Relaxed structures: I4/mmm ZrAl3(001) on Pnma BeAl2O4(010)

5 cells of ZrAl3(001) on 2 of BeAl2O4(010), with [120] along [001]; the film is strained by +5.0% and −1.1% in the plane and −1.0% along its normal. The learned potential PET-MAD placed the film on the substrate, for up to three pairs of terminations. DFT then relaxed up to 6 Å on each side of the interface, with the rest of the substrate held and the rest of the film rigid, and the same atoms of each slab alone.

The interface (108 Al, 24 Be, 96 O and 20 Zr atoms), relaxed in r2SCAN+rVV10:
248
Lattice="8.8292 0 0 0 9.3773 0 0 0 48" pbc="T T F"
O 3.257 8.018 7.419
O 7.672 8.018 7.419
O 0.931 1.437 7.605
O 5.346 1.437 7.605
Al 4.34 9.311 7.653
Al 8.755 9.311 7.653
Be 1.858 0.814 8.785
Be 6.273 0.814 8.785
O 0.894 4.022 8.829
O 5.309 4.022 8.829
O 3.102 5.615 8.771
O 7.517 5.615 8.771
O 3.402 0.886 8.911
O 7.817 0.886 8.911
Al 2.436 7.301 8.855
Al 6.85 7.301 8.855
O 1.136 8.678 8.873
O 5.55 8.678 8.873
Al 0.092 2.456 9.008
Al 4.506 2.456 9.008
Be 0.144 5.353 8.993
Be 4.559 5.353 8.993
Al 2.172 4.665 10.033
Al 6.587 4.665 10.033
O 1.042 6.223 10.003
O 5.456 6.223 10.003
O 1.134 1.477 10.171
O 5.549 1.477 10.171
O 3.304 3.137 10.272
O 7.719 3.137 10.272
O 3.301 7.865 10.348
O 7.716 7.865 10.348
Al 0.002 9.361 10.267
Al 4.416 9.361 10.267
O 1.258 3.849 11.543
O 5.673 3.849 11.543
O 3.343 5.314 11.534
O 7.758 5.314 11.534
Al 0.031 6.799 11.548
Al 4.445 6.799 11.548
O 3.275 0.636 11.599
O 7.689 0.636 11.599
Al 2.188 2.153 11.59
Al 6.603 2.153 11.59
Be 4.104 3.845 11.556
Be 8.518 3.845 11.556
O 0.952 8.513 11.592
Be 2.506 8.518 11.609
O 5.367 8.513 11.592
Be 6.921 8.518 11.609
O 3.34 3.157 12.849
O 7.755 3.157 12.849
O 3.282 7.845 12.849
O 7.697 7.845 12.849
Al 0 0 12.932
Al 4.415 0 12.932
Al 2.207 4.689 12.932
Al 6.622 4.689 12.932
O 1.133 1.532 13.016
O 5.547 1.532 13.016
O 1.075 6.221 13.016
O 5.489 6.221 13.016
O 3.474 0.847 14.297
O 7.889 0.847 14.297
Be 1.916 0.871 14.297
Be 6.331 0.871 14.297
Al 4.392 2.556 14.297
Al 8.807 2.556 14.297
O 1.067 4.059 14.297
O 5.481 4.059 14.297
O 3.148 5.536 14.297
O 7.562 5.536 14.297
Be 0.291 5.56 14.297
Be 4.706 5.56 14.297
Al 2.23 7.244 14.297
Al 6.644 7.244 14.297
O 1.141 8.748 14.297
O 5.555 8.748 14.297
O 1.133 1.532 15.579
O 5.547 1.532 15.579
O 1.075 6.221 15.579
O 5.489 6.221 15.579
Al 0 0 15.662
Al 4.415 0 15.662
O 3.34 3.157 15.746
O 7.755 3.157 15.746
Al 2.207 4.689 15.662
Al 6.622 4.689 15.662
O 3.282 7.845 15.746
O 7.697 7.845 15.746
O 3.274 0.629 17.027
O 7.688 0.629 17.027
Al 2.185 2.133 17.027
Al 6.6 2.133 17.027
O 1.267 3.841 17.027
Be 4.123 3.818 17.027
O 5.681 3.841 17.027
Be 8.538 3.818 17.027
O 3.348 5.318 17.027
O 7.763 5.318 17.027
Al 0.022 6.821 17.027
Al 4.437 6.821 17.027
O 0.941 8.53 17.027
Be 2.499 8.506 17.027
O 5.355 8.53 17.027
Be 6.913 8.506 17.027
O 3.34 3.157 18.309
O 7.755 3.157 18.309
O 3.282 7.845 18.309
O 7.697 7.845 18.309
Al 0 0 18.392
Al 4.415 0 18.392
Al 2.207 4.689 18.392
Al 6.622 4.689 18.392
O 1.133 1.532 18.476
O 5.547 1.532 18.476
O 1.075 6.221 18.476
O 5.489 6.221 18.476
Al 8.815 2.54 19.733
Al 4.397 2.553 19.727
O 1.073 4.053 19.744
O 5.487 4.058 19.739
Be 0.296 5.536 19.719
Be 4.71 5.542 19.714
O 3.153 5.554 19.747
O 7.572 5.552 19.744
O 3.462 0.846 19.784
Be 6.314 0.844 19.761
O 7.883 0.834 19.779
Be 1.894 0.851 19.775
Al 2.223 7.258 19.758
Al 6.639 7.259 19.761
O 1.133 8.754 19.794
O 5.551 8.76 19.787
O 5.497 1.579 21.034
O 1.079 6.199 20.982
O 5.5 6.213 20.962
O 1.109 1.562 21.055
O 7.768 3.2 21.144
Al 2.203 4.718 21.112
Al 6.633 4.716 21.102
O 3.36 3.227 21.159
Al 8.806 0.031 21.29
Al 4.37 0.064 21.278
O 7.657 7.81 21.33
O 3.242 7.851 21.3
Al 2.324 2.24 22.346
Al 6.695 2.21 22.279
Be 2.35 8.693 22.342
O 7.513 0.651 22.441
Al 0.115 6.781 22.4
Al 4.554 6.842 22.36
Be 6.769 8.697 22.354
O 3.086 0.658 22.508
O 1.262 3.795 22.495
Be 8.525 3.805 22.538
Be 4.126 3.912 22.489
O 5.668 3.858 22.466
O 7.753 5.307 22.478
O 3.337 5.407 22.477
O 0.894 8.433 22.54
O 5.295 8.503 22.503
O 7.632 3.026 23.665
O 3.353 3.23 23.683
Al 6.577 4.78 23.843
O 0.899 6.024 23.841
O 5.552 6.294 23.773
Al 2.196 4.768 23.858
Zr 5.698 7.367 25.628
Zr 7.503 2.002 25.663
Al 4.906 0.861 25.784
Al 8.286 8.521 25.825
Zr 3.927 3.661 25.881
Zr 0.396 5.684 25.892
Zr 2.185 0.013 25.966
Al 1.292 2.807 25.987
Al 3.059 6.574 25.973
Al 6.587 4.667 26.333
Al 6.59 0.003 27.871
Al 0.365 0.933 27.897
Al 3.068 1.851 27.92
Al 5.719 2.696 27.911
Al 2.179 4.685 27.933
Al 4.766 5.674 27.93
Al 7.454 6.667 27.917
Al 1.287 7.528 27.905
Al 3.987 8.448 27.89
Al 8.406 3.693 27.958
Zr 2.175 0.001 29.914
Zr 3.954 3.727 29.921
Zr 0.403 5.649 29.919
Zr 7.475 1.867 29.959
Zr 5.703 7.509 29.951
Al 4.826 0.923 30.103
Al 1.302 2.811 30.103
Al 6.592 4.689 30.054
Al 3.051 6.567 30.09
Al 8.351 8.454 30.101
Al 6.59 -0.001 32.18
Al 0.411 0.937 32.193
Al 3.058 1.875 32.18
Al 5.709 2.812 32.193
Al 8.356 3.75 32.18
Al 2.177 4.688 32.193
Al 4.824 5.626 32.18
Al 7.475 6.563 32.193
Al 1.293 7.501 32.18
Al 3.943 8.439 32.193
Al 7.474 1.874 34.298
Al 3.942 3.749 34.298
Al 0.41 5.625 34.298
Al 5.708 7.5 34.298
Al 2.176 9.375 34.298
Zr 4.826 0.936 34.43
Zr 1.294 2.812 34.43
Zr 6.592 4.687 34.43
Zr 3.06 6.562 34.43
Zr 8.357 8.438 34.43
Al 0.407 0.936 36.419
Al 3.056 1.872 36.423
Al 5.704 2.812 36.419
Al 8.353 3.747 36.423
Al 2.172 4.687 36.419
Al 4.822 5.623 36.423
Al 7.47 6.562 36.419
Al 1.29 7.498 36.423
Al 3.938 8.438 36.419
Al 6.587 9.374 36.423
Zr 4.822 0.937 38.431
Zr 1.29 2.812 38.431
Zr 6.588 4.688 38.431
Zr 3.056 6.563 38.431
Zr 8.354 8.439 38.431
Al 7.468 1.874 38.533
Al 3.937 3.75 38.533
Al 0.405 5.625 38.533
Al 5.703 7.501 38.533
Al 2.171 9.376 38.533
Al 6.587 0 40.604
Al 0.406 0.934 40.591
Al 3.056 1.875 40.604
Al 5.704 2.81 40.591
Al 8.353 3.751 40.604
Al 2.172 4.685 40.591
Al 4.821 5.626 40.604
Al 7.47 6.561 40.591
Al 1.29 7.502 40.604
Al 3.938 8.436 40.591

The strained slab of I4/mmm ZrAl3(001) alone (60 Al and 20 Zr atoms), relaxed in r2SCAN+rVV10:
80
Lattice="8.8292 0 0 0 9.3773 0 0 0 28" pbc="T T F"
Al 4.813 0.969 6.585
Al 1.282 2.844 6.585
Al 6.579 4.719 6.586
Al 3.047 6.595 6.586
Al 8.345 8.47 6.586
Zr 2.165 0.031 6.765
Zr 7.462 1.906 6.765
Zr 3.93 3.782 6.765
Zr 0.399 5.657 6.765
Zr 5.696 7.533 6.765
Al 6.579 0.031 8.7
Al 0.398 0.968 8.706
Al 3.047 1.907 8.7
Al 5.696 2.844 8.706
Al 8.345 3.782 8.7
Al 2.164 4.719 8.706
Al 4.813 5.658 8.7
Al 7.462 6.595 8.706
Al 1.281 7.533 8.7
Al 3.93 8.47 8.706
Zr 2.164 0.032 10.715
Zr 7.462 1.907 10.715
Zr 3.93 3.783 10.716
Zr 0.398 5.658 10.715
Zr 5.696 7.534 10.716
Al 4.813 0.97 10.858
Al 1.282 2.845 10.858
Al 6.579 4.72 10.858
Al 3.047 6.596 10.858
Al 8.345 8.471 10.858
Al 6.579 0.033 12.965
Al 0.401 0.971 12.978
Al 3.048 1.909 12.965
Al 5.698 2.846 12.978
Al 8.345 3.784 12.965
Al 2.166 4.721 12.978
Al 4.814 5.659 12.965
Al 7.464 6.597 12.978
Al 1.282 7.535 12.965
Al 3.932 8.472 12.978
Al 2.165 0.032 15.083
Al 7.463 1.907 15.083
Al 3.931 3.783 15.083
Al 0.4 5.658 15.083
Al 5.697 7.534 15.083
Zr 4.815 0.97 15.215
Zr 1.283 2.845 15.215
Zr 6.581 4.721 15.215
Zr 3.049 6.596 15.215
Zr 8.347 8.472 15.215
Al 6.577 0.03 17.208
Al 0.396 0.97 17.204
Al 3.045 1.905 17.208
Al 5.693 2.845 17.204
Al 8.342 3.781 17.208
Al 2.162 4.721 17.204
Al 4.811 5.656 17.208
Al 7.459 6.596 17.204
Al 1.279 7.532 17.208
Al 3.928 8.472 17.204
Zr 4.811 0.971 19.216
Zr 1.279 2.846 19.216
Zr 6.577 4.722 19.216
Zr 3.045 6.597 19.216
Zr 8.343 8.473 19.216
Al 2.16 0.033 19.318
Al 7.458 1.908 19.318
Al 3.926 3.783 19.318
Al 0.394 5.659 19.318
Al 5.692 7.534 19.318
Al 6.576 0.034 21.389
Al 0.395 0.968 21.376
Al 3.045 1.909 21.389
Al 5.693 2.843 21.376
Al 8.342 3.784 21.389
Al 2.161 4.719 21.376
Al 4.811 5.66 21.389
Al 7.459 6.594 21.376
Al 1.279 7.535 21.389
Al 3.927 8.47 21.376

The interface (108 Al, 24 Be, 96 O and 20 Zr atoms), relaxed in r2SCAN+rVV10:
248
Lattice="8.8292 0 0 0 9.3773 0 0 0 46.08" pbc="T T F"
O 3.257 8.018 6.527
O 7.672 8.018 6.527
O 0.931 1.437 6.714
O 5.346 1.437 6.714
Al 4.34 9.311 6.761
Al 8.755 9.311 6.761
Be 1.858 0.814 7.894
Be 6.273 0.814 7.894
O 0.894 4.022 7.937
O 5.309 4.022 7.937
O 3.102 5.615 7.879
O 7.517 5.615 7.879
O 3.402 0.886 8.019
O 7.817 0.886 8.019
Al 2.436 7.301 7.964
Al 6.85 7.301 7.964
O 1.136 8.678 7.981
O 5.55 8.678 7.981
Al 0.092 2.456 8.116
Al 4.506 2.456 8.116
Be 0.144 5.353 8.102
Be 4.559 5.353 8.102
Al 2.172 4.665 9.141
Al 6.587 4.665 9.141
O 1.042 6.223 9.112
O 5.456 6.223 9.112
O 1.134 1.477 9.279
O 5.549 1.477 9.279
O 3.304 3.137 9.38
O 7.719 3.137 9.38
Al 0.002 9.361 9.376
Al 4.416 9.361 9.376
O 3.301 7.865 9.457
O 7.716 7.865 9.457
O 3.343 5.314 10.642
O 7.758 5.314 10.642
O 3.275 0.636 10.708
O 7.689 0.636 10.708
Al 2.188 2.153 10.699
Al 6.603 2.153 10.699
O 1.258 3.849 10.652
Be 4.104 3.845 10.665
O 5.673 3.849 10.652
Be 8.518 3.845 10.665
Al 0.031 6.799 10.656
Al 4.445 6.799 10.656
O 0.952 8.513 10.7
Be 2.506 8.518 10.717
O 5.367 8.513 10.7
Be 6.921 8.518 10.717
Al 0 0 12.041
Al 4.415 0 12.041
O 3.34 3.157 11.957
O 7.755 3.157 11.957
Al 2.207 4.689 12.041
Al 6.622 4.689 12.041
O 3.282 7.845 11.957
O 7.697 7.845 11.957
O 1.133 1.532 12.124
O 5.547 1.532 12.124
O 1.075 6.221 12.124
O 5.489 6.221 12.124
O 3.474 0.847 13.406
O 7.889 0.847 13.406
Be 1.916 0.871 13.406
Be 6.331 0.871 13.406
Al 4.392 2.556 13.406
Al 8.807 2.556 13.406
O 1.067 4.059 13.406
O 5.481 4.059 13.406
O 3.148 5.536 13.406
O 7.562 5.536 13.406
Be 0.291 5.56 13.406
Be 4.706 5.56 13.406
Al 2.23 7.244 13.406
Al 6.644 7.244 13.406
O 1.141 8.748 13.406
O 5.555 8.748 13.406
O 1.133 1.532 14.688
O 5.547 1.532 14.688
O 1.075 6.221 14.688
O 5.489 6.221 14.688
Al 0 0 14.771
Al 4.415 0 14.771
Al 2.207 4.689 14.771
Al 6.622 4.689 14.771
O 3.34 3.157 14.854
O 7.755 3.157 14.854
O 3.282 7.845 14.854
O 7.697 7.845 14.854
O 3.274 0.629 16.136
O 7.688 0.629 16.136
Al 2.185 2.133 16.136
Al 6.6 2.133 16.136
O 1.267 3.841 16.136
Be 4.123 3.818 16.136
O 5.681 3.841 16.136
Be 8.538 3.818 16.136
O 3.348 5.318 16.136
O 7.763 5.318 16.136
Al 0.022 6.821 16.136
Al 4.437 6.821 16.136
O 0.941 8.53 16.136
Be 2.499 8.506 16.136
O 5.355 8.53 16.136
Be 6.913 8.506 16.136
O 3.34 3.157 17.418
O 7.755 3.157 17.418
O 3.282 7.845 17.418
O 7.697 7.845 17.418
Al 0 0 17.501
Al 4.415 0 17.501
Al 2.207 4.689 17.501
Al 6.622 4.689 17.501
O 1.133 1.532 17.584
O 5.547 1.532 17.584
O 1.075 6.221 17.584
O 5.489 6.221 17.584
Al 4.392 2.543 18.834
Be 0.298 5.548 18.835
O 3.155 5.546 18.849
Be 4.715 5.533 18.827
Be 1.896 0.844 18.877
O 3.465 0.833 18.884
Be 6.31 0.847 18.871
O 7.875 0.848 18.882
Al 8.816 2.546 18.85
O 1.066 4.056 18.855
O 5.493 4.052 18.851
O 7.576 5.549 18.854
Al 2.218 7.257 18.866
Al 6.65 7.264 18.886
O 1.131 8.757 18.885
O 5.552 8.758 18.899
O 5.491 1.577 20.14
O 1.081 6.203 20.093
O 5.515 6.205 20.085
O 1.098 1.575 20.152
Al 2.192 4.704 20.209
Al 6.658 4.72 20.216
O 3.338 3.193 20.258
O 7.785 3.207 20.308
Al 4.395 0.032 20.383
Al 8.768 0.055 20.38
O 3.236 7.827 20.416
O 7.659 7.819 20.436
Al 2.304 2.207 21.441
Al 6.666 2.209 21.398
Be 2.347 8.719 21.434
O 5.67 3.888 21.549
O 3.352 5.327 21.517
Al 4.517 6.803 21.458
Al 0.183 6.853 21.542
Be 6.786 8.664 21.541
O 3.123 0.654 21.572
O 7.484 0.657 21.551
O 1.259 3.808 21.647
Be 4.134 3.873 21.556
O 7.808 5.346 21.628
O 5.296 8.438 21.628
O 0.887 8.524 21.587
Be 8.516 3.82 21.721
O 3.384 3.143 22.792
O 7.471 3.042 22.853
Al 2.259 4.792 22.944
Al 6.57 4.856 22.947
O 1.341 6.365 22.888
O 5.252 6.116 22.989
Al 6.921 2.466 24.616
Al 3.957 3 24.601
Al 1.837 6.904 24.617
Al 4.625 6.077 24.704
Al 3.008 0.338 24.805
Al 8.17 8.095 24.798
Al 5.681 9.264 24.751
Al 0.587 1.37 24.854
Al 7.718 5.35 25.054
Al 1.262 4.113 25.167
Zr 5.694 4.187 26.827
Zr 3.917 7.936 26.833
Zr 7.503 0.539 26.944
Al 3.055 5.131 26.93
Al 6.59 7.074 26.883
Al 1.289 8.921 26.879
Al 4.852 1.374 26.95
Zr 2.246 2.297 27.03
Al 8.378 3.303 26.997
Zr 0.443 6.16 27.077
Al 3.104 0.448 29
Al 0.435 1.407 29.018
Al 6.604 2.361 28.984
Al 3.984 3.3 28.984
Al 1.322 4.221 29.041
Al 7.472 5.157 28.995
Al 4.86 6.097 28.952
Al 2.228 7.039 29.004
Al 8.358 8.005 29.02
Al 5.721 8.902 28.966
Zr 7.5 0.477 31.005
Zr 2.203 2.352 31.005
Zr 5.735 4.228 31.005
Zr 0.437 6.103 31.005
Zr 3.969 7.979 31.005
Al 4.851 1.414 31.133
Al 8.382 3.29 31.133
Al 3.085 5.165 31.133
Al 6.617 7.041 31.133
Al 1.319 8.916 31.133
Al 3.085 0.479 33.242
Al 6.616 2.354 33.242
Al 1.319 4.229 33.242
Al 4.851 6.105 33.242
Al 8.382 7.98 33.242
Al 0.438 1.417 33.254
Al 3.969 3.292 33.254
Al 7.501 5.168 33.254
Al 2.203 7.043 33.254
Al 5.735 8.918 33.254
Al 7.503 0.479 35.313
Al 2.205 2.354 35.313
Al 5.737 4.23 35.313
Al 0.44 6.105 35.313
Al 3.971 7.981 35.313
Zr 4.856 1.417 35.487
Zr 8.388 3.292 35.487
Zr 3.09 5.167 35.487
Zr 6.622 7.043 35.487
Zr 1.324 8.918 35.487
Al 3.086 0.482 37.484
Al 0.436 1.42 37.491
Al 6.618 2.358 37.484
Al 3.968 3.296 37.491
Al 1.321 4.233 37.484
Al 7.5 5.171 37.491
Al 4.852 6.109 37.484
Al 2.202 7.046 37.491
Al 8.384 7.984 37.484
Al 5.734 8.922 37.491
Zr 4.85 1.417 39.424
Zr 8.382 3.293 39.424
Zr 3.084 5.168 39.424
Zr 6.616 7.043 39.424
Zr 1.318 8.919 39.424
Al 7.498 0.484 39.609
Al 2.2 2.359 39.609
Al 5.732 4.235 39.609
Al 0.434 6.11 39.609
Al 3.966 7.986 39.609

The strained slab of I4/mmm ZrAl3(001) alone (60 Al and 20 Zr atoms), relaxed in r2SCAN+rVV10:
80
Lattice="8.8292 0 0 0 9.3773 0 0 0 28" pbc="T T F"
Al 3.021 0.47 6.628
Al 0.372 1.408 6.618
Al 6.553 2.345 6.628
Al 3.904 3.284 6.618
Al 1.255 4.221 6.628
Al 7.436 5.159 6.618
Al 4.787 6.096 6.628
Al 2.138 7.034 6.618
Al 8.319 7.972 6.628
Al 5.67 8.91 6.618
Zr 7.436 0.47 8.745
Al 4.787 1.408 8.69
Zr 2.139 2.346 8.745
Al 8.319 3.283 8.69
Zr 5.67 4.221 8.745
Al 3.021 5.159 8.69
Zr 0.373 6.097 8.745
Al 6.553 7.034 8.69
Zr 3.905 7.972 8.745
Al 1.256 8.909 8.69
Al 3.021 0.47 10.788
Al 0.374 1.408 10.78
Al 6.553 2.345 10.788
Al 3.906 3.283 10.78
Al 1.256 4.221 10.788
Al 7.437 5.159 10.78
Al 4.787 6.096 10.788
Al 2.14 7.034 10.78
Al 8.319 7.971 10.788
Al 5.671 8.91 10.78
Zr 7.439 0.47 12.786
Zr 2.142 2.345 12.786
Zr 5.674 4.221 12.786
Zr 0.376 6.096 12.786
Zr 3.908 7.971 12.786
Al 4.79 1.407 12.913
Al 8.321 3.283 12.913
Al 3.024 5.158 12.913
Al 6.556 7.034 12.913
Al 1.258 8.909 12.913
Al 3.024 0.472 15.022
Al 0.377 1.41 15.035
Al 6.555 2.347 15.022
Al 3.908 3.285 15.035
Al 1.258 4.223 15.022
Al 7.44 5.161 15.035
Al 4.79 6.098 15.022
Al 2.142 7.036 15.035
Al 8.321 7.973 15.022
Al 5.674 8.912 15.035
Al 7.442 0.472 17.094
Al 2.144 2.347 17.094
Al 5.676 4.223 17.094
Al 0.379 6.098 17.094
Al 3.91 7.974 17.094
Zr 4.795 1.409 17.268
Zr 8.327 3.285 17.268
Zr 3.029 5.16 17.268
Zr 6.561 7.036 17.268
Zr 1.263 8.911 17.268
Al 3.025 0.475 19.265
Al 0.375 1.413 19.272
Al 6.557 2.351 19.265
Al 3.907 3.288 19.272
Al 1.26 4.226 19.265
Al 7.439 5.164 19.272
Al 4.791 6.102 19.265
Al 2.141 7.039 19.272
Al 8.323 7.977 19.265
Al 5.673 8.915 19.272
Zr 4.789 1.41 21.205
Zr 8.32 3.286 21.205
Zr 3.023 5.161 21.205
Zr 6.555 7.037 21.205
Zr 1.257 8.912 21.205
Al 7.437 0.477 21.39
Al 2.139 2.352 21.39
Al 5.671 4.228 21.39
Al 0.373 6.103 21.39
Al 3.905 7.979 21.39
